Relaxed structures from a DFT study of Y on W's site at the 1/2⟨111⟩ screw dislocation in W (Im-3m)

They can include metastable forms and reference structures, such as a clean host or a free molecule. Learned potentials proposed many of the starting structures, and made any amorphous part.

The defect in the dipole's cell (W692Y), relaxed in PBEsol with the first 510 atoms held:
693
Lattice="27.0911 -24.573 1.3645 27.0911 24.573 -1.3645 0 0 8.1959" pbc="T T T"
W 27.739 21.22 -1.048
W 14.846 12.286 -0.56
W 38.057 12.286 -0.622
W 18.725 10.058 -0.394
W 18.725 14.513 -0.394
W 34.188 14.516 -0.444
W 18.73 5.598 -0.292
W 22.596 7.825 -0.271
W 30.321 7.82 -0.297
W 26.46 10.053 -0.285
W 22.595 12.285 -0.315
W 30.324 12.285 -0.341
W 26.46 14.517 -0.285
W 22.596 16.746 -0.27
W 30.321 16.75 -0.297
W 26.457 5.587 -0.202
W 26.457 18.983 -0.201
W 30.312 21.222 -0.164
W 18.73 1.13 -0.056
W 9.648 3.382 -0.082
W 22.593 3.359 -0.137
W 26.447 1.117 -0.048
W 26.448 23.455 -0.047
W 9.663 7.834 0.073
W 18.719 -3.354 0.215
W 14.889 -1.138 0.218
W 13.558 5.616 0.33
W 13.552 10.061 0.293
W 4.501 -1.111 0.377
W 50.966 -1.122 0.412
W 36.767 14.515 0.355
W 14.84 -5.6 0.491
W 8.349 1.134 0.536
W 17.436 7.83 0.506
W 17.432 12.285 0.46
W 32.9 12.285 0.502
W 32.897 16.749 0.546
W 38.052 -10.062 0.614
W 4.494 3.365 0.618
W 21.306 10.056 0.584
W 29.036 10.053 0.603
W 25.172 12.285 0.616
W 21.306 14.514 0.584
W 29.035 14.518 0.603
W 13.577 1.143 0.677
W 17.444 3.369 0.681
W 21.307 5.595 0.679
W 29.031 5.586 0.688
W 25.172 7.822 0.658
W 25.172 16.748 0.659
W 21.307 18.976 0.68
W 29.031 18.985 0.689
W 10.966 -7.831 0.756
W 10.956 -3.378 0.835
W 25.167 3.355 0.781
W 25.166 21.217 0.783
W 21.302 1.125 0.865
W 8.365 5.604 0.854
W 7.092 -5.594 1.009
W 29.011 -3.359 1.044
W 17.446 -1.116 1.026
W 25.157 -1.118 0.955
W 25.147 -18.984 1.107
W 25.147 -5.588 1.108
W 21.292 -3.351 1.072
W 12.257 3.415 1.137
W 12.257 7.837 1.137
W 32.874 -18.973 1.198
W 21.283 -16.751 1.203
W 29.008 -16.746 1.177
W 25.144 -14.517 1.191
W 21.28 -12.286 1.248
W 29.009 -12.286 1.222
W 25.144 -10.054 1.192
W 21.283 -7.821 1.204
W 29.009 -7.825 1.177
W 49.684 -3.36 1.23
W 7.067 -1.116 1.246
W 32.879 -14.514 1.3
W 32.879 -10.059 1.301
W 17.422 -5.593 1.263
W 16.141 10.059 1.327
W 35.477 12.286 1.317
W 16.141 14.512 1.328
W 17.416 -10.056 1.35
W 13.556 -3.378 1.437
W 3.211 1.126 1.408
W 16.149 5.603 1.419
W 35.476 16.746 1.351
W 13.547 -12.287 1.528
W 36.758 -12.287 1.467
W 13.547 -7.831 1.515
W 20.017 7.828 1.501
W 23.884 10.054 1.53
W 31.611 10.053 1.461
W 20.015 12.285 1.454
W 27.748 12.285 1.518
W 23.884 14.516 1.531
W 31.611 14.518 1.461
W 20.017 16.743 1.502
W 10.935 1.141 1.594
W 7.069 3.37 1.591
W 23.882 5.591 1.617
W 27.747 7.82 1.56
W 27.747 16.75 1.561
W 23.882 18.98 1.618
W 31.605 18.983 1.552
W 40.643 -10.062 1.658
W 16.163 1.133 1.737
W 20.019 3.365 1.655
W 27.739 3.351 1.683
W 27.739 21.22 1.684
W 9.673 -5.6 1.781
W 23.876 1.121 1.778
W 27.728 -23.452 1.859
W 20.012 -1.111 1.896
W 27.729 -1.121 1.861
W 10.956 5.617 1.943
W 23.865 -21.221 1.955
W 27.721 -18.98 2.021
W 27.722 -5.591 2.021
W 23.865 -3.352 1.955
W 23.857 -16.751 2.078
W 31.587 -16.744 2.137
W 27.72 -14.516 2.108
W 23.856 -12.286 2.12
W 27.72 -10.055 2.108
W 23.857 -7.821 2.079
W 31.587 -7.828 2.138
W 19.999 -5.588 2.088
W 5.793 -3.355 2.058
W 16.145 -3.365 2.138
W 9.624 -1.138 2.056
W 38.057 12.286 2.11
W 19.993 -14.518 2.177
W 31.589 -12.286 2.185
W 19.993 -10.054 2.177
W 1.929 -1.114 2.218
W 14.85 7.834 2.201
W 14.846 12.286 2.172
W 35.463 -14.513 2.311
W 16.127 -12.286 2.321
W 35.463 -10.06 2.311
W 16.128 -7.826 2.288
W 5.783 1.13 2.329
W 52.247 1.117 2.321
W 18.725 10.058 2.338
W 18.725 14.513 2.338
W 34.188 14.516 2.288
W 14.865 3.382 2.354
W 18.73 5.598 2.44
W 30.321 7.82 2.435
W 26.46 10.053 2.447
W 22.595 12.285 2.417
W 30.324 12.285 2.391
W 26.46 14.517 2.447
W 30.321 16.75 2.435
W 39.348 -12.287 2.501
W 12.256 -10.059 2.502
W 12.257 -5.603 2.502
W 12.258 -1.144 2.499
W 26.457 5.587 2.53
W 22.596 7.825 2.461
W 22.596 16.746 2.462
W 26.457 18.983 2.531
W 9.648 3.382 2.65
W 22.593 3.359 2.595
W 30.312 21.222 2.568
W 18.73 1.13 2.676
W 26.447 1.117 2.684
W 26.448 23.455 2.685
W 22.584 -1.114 2.787
W 9.663 7.834 2.805
W 26.437 -21.217 2.856
W 8.368 -3.366 2.867
W 18.719 -3.354 2.947
W 26.438 -3.355 2.857
W 22.573 -18.986 2.95
W 30.297 -18.976 2.959
W 26.432 -16.749 2.979
W 22.568 -14.518 3.035
W 26.432 -12.285 3.023
W 22.568 -10.053 3.035
W 26.432 -7.823 2.98
W 22.573 -5.587 2.95
W 30.297 -5.596 2.959
W 14.889 -1.138 2.95
W 13.552 10.061 3.025
W 34.168 -16.743 3.132
W 30.298 -14.515 3.054
W 18.704 -12.286 3.137
W 30.298 -10.057 3.055
W 18.707 -7.823 3.093
W 4.501 -1.111 3.109
W 50.966 -1.122 3.144
W 13.558 5.616 3.062
W 36.767 14.515 3.087
W 34.172 -12.286 3.178
W 14.84 -5.6 3.223
W 17.436 7.83 3.238
W 17.432 12.285 3.192
W 32.9 12.285 3.234
W 38.052 -14.512 3.345
W 14.837 -10.058 3.283
W 38.052 -10.062 3.346
W 8.349 1.134 3.268
W 21.306 10.056 3.316
W 29.036 10.053 3.335
W 25.172 12.285 3.348
W 21.306 14.514 3.316
W 29.035 14.518 3.335
W 32.897 16.749 3.278
W 13.577 1.143 3.409
W 4.494 3.365 3.35
W 17.444 3.369 3.413
W 21.307 5.595 3.411
W 29.031 5.586 3.42
W 25.172 7.822 3.39
W 25.172 16.748 3.391
W 21.307 18.976 3.412
W 29.031 18.985 3.421
W 10.966 -7.831 3.488
W 25.167 3.355 3.513
W 25.166 21.217 3.515
W 10.956 -3.378 3.567
W 21.302 1.125 3.597
W 8.365 5.604 3.586
W 7.092 -5.594 3.741
W 25.157 -1.118 3.687
W 29.011 -21.213 3.774
W 25.147 -18.984 3.839
W 25.147 -5.588 3.84
W 21.292 -3.351 3.804
W 29.011 -3.359 3.776
W 17.446 -1.116 3.758
W 32.874 -18.973 3.93
W 21.283 -16.751 3.935
W 29.008 -16.746 3.909
W 25.144 -14.517 3.923
W 25.144 -10.054 3.924
W 21.283 -7.821 3.936
W 29.009 -7.825 3.909
W 12.257 3.415 3.869
W 12.257 7.837 3.869
W 32.879 -14.514 4.032
W 21.28 -12.286 3.98
W 29.009 -12.286 3.954
W 32.879 -10.059 4.033
W 17.422 -5.593 3.995
W 49.684 -3.36 3.962
W 7.067 -1.116 3.978
W 35.477 12.286 4.049
W 17.416 -10.056 4.082
W 3.211 1.126 4.14
W 16.141 10.059 4.059
W 16.141 14.512 4.06
W 35.476 16.746 4.083
W 36.758 -12.287 4.199
W 13.547 -7.831 4.247
W 13.556 -3.378 4.169
W 16.149 5.603 4.151
W 20.017 7.828 4.233
W 31.611 10.053 4.193
W 20.015 12.285 4.186
W 31.611 14.518 4.193
W 20.017 16.743 4.234
W 13.547 -12.287 4.26
W 10.935 1.141 4.326
W 7.069 3.37 4.323
W 23.882 5.591 4.349
W 27.747 7.82 4.292
W 23.884 10.054 4.262
W 27.748 12.285 4.25
W 23.884 14.516 4.263
W 27.747 16.75 4.293
W 31.605 18.983 4.283
W 40.643 -10.062 4.39
W 20.019 3.365 4.387
W 27.739 3.351 4.415
W 23.882 18.98 4.35
W 27.739 21.22 4.416
W 9.673 -5.6 4.513
W 16.163 1.133 4.469
W 23.876 1.121 4.51
W 27.728 -23.452 4.591
W 20.012 -1.111 4.628
W 27.729 -1.121 4.593
W 23.865 -21.221 4.687
W 23.865 -3.352 4.687
W 10.956 5.617 4.675
W 27.721 -18.98 4.753
W 23.857 -16.751 4.81
W 27.72 -14.516 4.84
W 27.72 -10.055 4.84
W 23.857 -7.821 4.811
W 19.999 -5.588 4.82
W 27.722 -5.591 4.753
W 5.793 -3.355 4.79
W 9.624 -1.138 4.788
W 38.057 12.286 4.842
W 31.587 -16.744 4.869
W 19.993 -14.518 4.909
W 23.856 -12.286 4.852
W 31.589 -12.286 4.917
W 19.993 -10.054 4.909
W 31.587 -7.828 4.87
W 16.145 -3.365 4.87
W 14.85 7.834 4.933
W 14.846 12.286 4.904
W 35.463 -14.513 5.043
W 35.463 -10.06 5.043
W 16.128 -7.827 5.02
W 1.929 -1.114 4.95
W 34.188 14.516 5.02
W 16.127 -12.286 5.053
W 5.783 1.13 5.061
W 52.247 1.117 5.053
W 14.865 3.382 5.086
W 18.725 10.058 5.07
W 22.595 12.285 5.149
W 30.324 12.285 5.123
W 18.725 14.513 5.07
W 39.348 -12.287 5.233
W 12.256 -10.059 5.234
W 12.257 -5.603 5.234
W 12.258 -1.144 5.231
W 18.73 5.598 5.172
W 22.596 7.825 5.193
W 30.321 7.82 5.167
W 26.46 10.053 5.179
W 26.46 14.517 5.179
W 22.596 16.746 5.194
W 30.321 16.75 5.167
W 22.593 3.359 5.327
W 26.457 5.587 5.262
W 26.457 18.983 5.263
W 30.312 21.222 5.3
W 18.73 1.13 5.408
W 26.447 1.117 5.416
W 9.648 3.382 5.382
W 26.448 23.455 5.417
W 22.584 -1.114 5.519
W 9.663 7.834 5.537
W 26.437 -21.217 5.588
W 8.368 -3.366 5.599
W 26.438 -3.355 5.589
W 22.573 -18.986 5.682
W 30.297 -18.976 5.691
W 26.432 -16.749 5.711
W 26.432 -7.823 5.712
W 22.573 -5.587 5.682
W 30.297 -5.596 5.691
W 18.719 -3.354 5.679
W 14.889 -1.138 5.682
W 22.568 -14.518 5.767
W 30.298 -14.515 5.786
W 26.432 -12.285 5.755
W 22.568 -10.053 5.767
W 30.298 -10.057 5.786
W 18.707 -7.823 5.825
W 4.501 -1.111 5.841
W 13.558 5.616 5.794
W 13.552 10.061 5.757
W 36.767 14.515 5.819
W 34.168 -16.743 5.864
W 18.704 -12.286 5.869
W 34.172 -12.286 5.91
W 50.966 -1.122 5.876
W 17.432 12.285 5.924
W 14.837 -10.058 6.015
W 14.84 -5.6 5.955
W 8.349 1.134 6
W 17.436 7.83 5.97
W 21.306 10.056 6.048
W 32.9 12.285 5.966
W 21.306 14.514 6.048
W 32.897 16.749 6.01
W 38.052 -14.512 6.077
W 38.052 -10.062 6.078
W 13.577 1.143 6.141
W 4.494 3.365 6.082
W 17.444 3.369 6.145
W 21.307 5.595 6.143
W 25.172 7.822 6.122
W 29.036 10.053 6.067
W 25.172 12.285 6.08
W 29.035 14.518 6.067
W 25.172 16.748 6.123
W 21.307 18.976 6.144
W 10.966 -7.831 6.22
W 25.167 3.355 6.245
W 29.031 5.586 6.152
W 29.031 18.985 6.153
W 25.166 21.217 6.247
W 10.956 -3.378 6.299
W 21.302 1.125 6.329
W 8.365 5.604 6.318
W 25.157 -1.118 6.419
W 29.011 -21.213 6.506
W 7.092 -5.594 6.473
W 21.292 -3.351 6.536
W 29.011 -3.359 6.508
W 17.446 -1.116 6.49
W 25.147 -18.984 6.571
W 29.008 -16.746 6.641
W 29.009 -7.825 6.641
W 25.147 -5.588 6.572
W 12.257 3.415 6.601
W 12.257 7.837 6.601
W 32.874 -18.973 6.662
W 21.283 -16.751 6.667
W 25.144 -14.517 6.655
W 21.28 -12.286 6.712
W 29.009 -12.286 6.686
W 25.144 -10.054 6.655
W 21.283 -7.821 6.668
W 17.422 -5.593 6.727
W 49.684 -3.36 6.693
W 7.067 -1.116 6.71
W 32.879 -14.514 6.764
W 17.416 -10.056 6.814
W 32.879 -10.059 6.765
W 16.141 10.059 6.791
W 35.477 12.286 6.781
W 16.141 14.512 6.792
W 35.476 16.746 6.815
W 36.758 -12.287 6.931
W 13.556 -3.378 6.901
W 3.211 1.126 6.872
W 16.149 5.603 6.883
W 31.611 10.053 6.925
W 20.015 12.285 6.918
W 31.611 14.518 6.926
W 13.547 -12.287 6.992
W 13.547 -7.831 6.979
W 20.017 7.828 6.965
W 27.747 7.82 7.024
W 23.884 10.054 6.994
W 27.748 12.285 6.982
W 23.884 14.516 6.995
W 20.017 16.743 6.966
W 27.747 16.75 7.025
W 31.605 18.983 7.016
W 40.643 -10.062 7.122
W 10.935 1.141 7.058
W 7.069 3.37 7.055
W 20.019 3.365 7.119
W 27.739 3.351 7.147
W 23.882 5.591 7.081
W 23.882 18.98 7.082
W 9.673 -5.6 7.245
W 16.163 1.133 7.201
W 23.876 1.121 7.242
W 27.728 -23.452 7.323
W 27.729 -1.121 7.325
W 23.865 -21.221 7.419
W 23.865 -3.352 7.419
W 20.012 -1.111 7.36
W 10.956 5.617 7.407
W 27.721 -18.98 7.485
W 23.857 -16.751 7.542
W 23.857 -7.821 7.543
W 27.722 -5.591 7.485
W 5.793 -3.355 7.522
W 9.624 -1.138 7.52
W 31.587 -16.744 7.601
W 19.993 -14.518 7.641
W 27.72 -14.516 7.572
W 23.856 -12.286 7.584
W 31.589 -12.286 7.649
W 19.993 -10.054 7.641
W 27.72 -10.055 7.572
W 31.587 -7.828 7.602
W 19.999 -5.588 7.552
W 16.145 -3.365 7.602
W 1.929 -1.114 7.682
W 14.85 7.834 7.665
W 35.463 -14.513 7.775
W 16.127 -12.286 7.785
W 35.463 -10.06 7.775
W 16.128 -7.827 7.752
W 5.783 1.13 7.793
W 52.247 1.117 7.785
W 14.865 3.382 7.819
W 39.348 -12.287 7.966
W 12.256 -10.059 7.966
W 12.257 -5.603 7.966
W 12.258 -1.144 7.963
W 26.437 -21.217 8.32
W 8.368 -3.366 8.331
W 26.438 -3.355 8.321
W 22.584 -1.114 8.251
W 22.573 -18.986 8.414
W 30.297 -18.976 8.423
W 26.432 -16.749 8.443
W 26.432 -7.823 8.444
W 22.573 -5.587 8.414
W 30.297 -5.596 8.423
W 22.568 -14.518 8.499
W 30.298 -14.515 8.518
W 26.432 -12.285 8.487
W 22.568 -10.053 8.499
W 30.298 -10.057 8.519
W 34.168 -16.743 8.596
W 18.704 -12.286 8.601
W 34.172 -12.286 8.642
W 18.707 -7.823 8.557
W 14.837 -10.058 8.748
W 38.052 -14.512 8.809
W 29.011 -21.213 9.238
W 34.187 10.057 -0.442
W 30.308 3.351 -0.16
W 44.518 5.597 -0.109
W 40.688 3.418 0.037
W 34.153 -3.376 0.236
W 40.639 7.837 0.15
W 47.113 -3.368 0.284
W 37.992 -1.224 0.271
W 43.269 -1.147 0.339
W 36.758 5.613 0.415
W 36.766 10.061 0.357
W 47.108 1.11 0.523
W 32.896 7.824 0.549
W 38.043 -5.626 0.579
W 36.621 1.133 0.719
W 32.878 3.354 0.703
W 47.093 5.59 0.72
W 41.942 -7.839 0.833
W 43.257 3.377 0.756
W 29.016 1.113 0.856
W 43.221 7.83 0.919
W 41.966 -3.396 0.98
W 32.867 -1.134 0.977
W 45.824 -5.603 1.071
Y 39.346 1.109 1.133
W 39.348 5.617 1.137
W 39.348 10.062 1.137
W 32.871 -5.601 1.203
W 17.418 -14.514 1.35
W 36.729 -3.396 1.294
W 45.828 -1.135 1.297
W 36.753 -7.838 1.44
W 49.679 1.114 1.418
W 35.475 7.829 1.355
W 35.438 3.377 1.517
W 42.073 1.132 1.556
W 45.818 3.355 1.572
W 31.603 5.589 1.555
W 40.652 -5.626 1.695
W 31.587 1.11 1.752
W 44.528 -7.833 1.87
W 35.426 -1.147 1.937
W 41.938 5.614 1.858
W 41.93 10.061 1.918
W 31.582 -3.367 1.99
W 44.543 -3.377 2.039
W 40.704 -1.22 2.005
W 38.057 7.837 2.124
W 35.452 -5.608 2.226
W 48.397 -1.128 2.226
W 38.008 3.418 2.235
W 34.186 10.058 2.289
W 44.545 1.111 2.373
W 48.387 3.351 2.434
W 34.178 5.597 2.384
W 39.347 -7.842 2.502
W 39.345 -3.437 2.504
W 34.138 1.11 2.641
W 30.31 3.351 2.572
W 44.518 5.597 2.624
W 43.244 -5.61 2.781
W 30.3 -1.127 2.78
W 40.65 3.401 2.8
W 40.64 7.839 2.881
W 34.155 -3.374 2.969
W 47.113 -3.367 3.017
W 38.026 -1.18 3.017
W 18.709 -16.747 3.09
W 34.167 -7.833 3.136
W 43.271 -1.15 3.088
W 36.766 10.062 3.088
W 36.762 5.607 3.15
W 38.043 -5.623 3.311
W 47.113 1.111 3.256
W 32.895 7.825 3.28
W 36.698 1.134 3.448
W 32.879 3.354 3.435
W 43.243 3.372 3.496
W 47.092 5.589 3.452
W 41.942 -7.838 3.566
W 29.018 1.113 3.588
W 41.966 -3.394 3.718
W 32.867 -1.133 3.711
W 43.222 7.832 3.653
W 45.824 -5.604 3.803
W 32.872 -5.601 3.935
W 39.351 5.626 3.874
W 39.348 10.062 3.87
W 36.736 -3.386 4.027
W 45.827 -1.131 4.027
W 39.297 1.161 3.974
W 17.417 -14.515 4.081
W 49.677 1.114 4.15
W 35.472 7.834 4.087
W 36.753 -7.838 4.172
W 41.967 1.135 4.28
W 35.447 3.366 4.252
W 45.815 3.352 4.302
W 31.603 5.588 4.288
W 40.649 -5.621 4.426
W 31.586 1.11 4.486
W 44.528 -7.834 4.602
W 41.937 5.613 4.585
W 41.93 10.062 4.649
W 31.583 -3.365 4.722
W 40.673 -1.162 4.722
W 35.433 -1.139 4.664
W 44.542 -3.376 4.772
W 38.035 3.408 4.944
W 38.055 7.84 4.854
W 35.453 -5.608 4.957
W 48.397 -1.129 4.959
W 34.187 10.058 5.022
W 44.539 1.113 5.104
W 34.179 5.597 5.115
W 39.348 -7.841 5.234
W 39.347 -3.421 5.234
W 48.386 3.352 5.167
W 30.309 3.351 5.303
W 34.157 1.113 5.367
W 44.516 5.598 5.356
W 43.242 -5.609 5.513
W 30.298 -1.128 5.511
W 40.662 3.408 5.524
W 40.641 7.839 5.616
W 34.154 -3.375 5.699
W 47.112 -3.366 5.748
W 38.023 -1.162 5.749
W 18.71 -16.748 5.822
W 43.263 -1.139 5.808
W 36.766 10.062 5.821
W 34.167 -7.833 5.867
W 36.758 5.612 5.885
W 38.046 -5.621 6.044
W 47.109 1.11 5.984
W 32.895 7.824 6.013
W 36.729 1.135 6.19
W 32.88 3.351 6.168
W 43.248 3.366 6.218
W 47.092 5.59 6.183
W 41.942 -7.838 6.297
W 29.018 1.113 6.32
W 41.959 -3.387 6.444
W 32.869 -1.131 6.443
W 43.223 7.834 6.383
W 45.824 -5.603 6.535
W 39.402 1.161 6.488
W 39.345 5.626 6.596
W 39.348 10.062 6.601
W 32.872 -5.602 6.666
W 17.418 -14.514 6.814
W 36.729 -3.394 6.752
W 45.828 -1.133 6.759
W 35.474 7.832 6.818
W 36.753 -7.838 6.903
W 49.676 1.114 6.882
W 41.998 1.134 7.022
W 35.452 3.373 6.974
W 45.817 3.355 7.035
W 31.604 5.588 7.019
W 40.652 -5.623 7.159
W 31.582 1.111 7.214
W 44.528 -7.833 7.333
W 41.934 5.607 7.32
W 35.426 -1.149 7.383
W 41.93 10.062 7.383
W 31.582 -3.367 7.453
W 44.54 -3.375 7.502
W 40.671 -1.179 7.455
W 38.055 7.839 7.588
W 35.451 -5.609 7.689
W 48.396 -1.127 7.691
W 38.047 3.402 7.667
W 44.558 1.11 7.831
W 34.178 5.596 7.847
W 48.386 3.351 7.898
W 39.348 -7.842 7.966
W 39.35 -3.438 7.965
W 34.15 1.111 8.098
W 43.243 -5.609 8.244
W 30.299 -1.127 8.244
W 18.71 -16.748 8.554
W 34.167 -7.833 8.599
